Relaxed crystal structures

Ac2Ti3O9 (P4/mmm), relaxed in r2SCAN:
{"group": "P4/mmm", "cell": {"a": 3.871, "c": 12.235}, "sites": [["Ac", "2h", 0.5, 0.5, 0.1789], ["Ti", "1a", 0, 0, 0], ["Ti", "2g", 0, 0, 0.3535], ["O", "2f", 0, 0.5, 0], ["O", "2g", 0, 0, 0.1592], ["O", "4i", 0, 0.5, 0.3196], ["O", "1b", 0, 0, 0.5]]}
